Relaxed surfaces of PdCu2Te (I4/mmm)

Miller indices refer to the conventional cell with roughly a = 3.9 Å, c = 18.8 Å. A slab's termination, or an adsorbate's site, needn't be the most stable one. Unless it was free, the lattice is the bulk crystal's, which may come from another functional.

A (001) slab (8 Cu, 4 Pd and 4 Te atoms), relaxed in r2SCAN:
16
Lattice="3.897 0 0 0 3.897 0 0 0 31.0473" pbc="T T F"
Te 0 0 7.185
Cu 1.949 0 8.858
Cu 0 1.949 8.858
Pd 0 0 10.623
Pd 1.949 1.949 10.63
Cu 1.949 0 12.391
Cu 0 1.949 12.391
Te 0 0 14.066
Te 1.949 1.949 16.981
Cu 1.949 0 18.656
Cu 0 1.949 18.656
Pd 0 0 20.417
Pd 1.949 1.949 20.424
Cu 1.949 0 22.189
Cu 0 1.949 22.189
Te 1.949 1.949 23.863
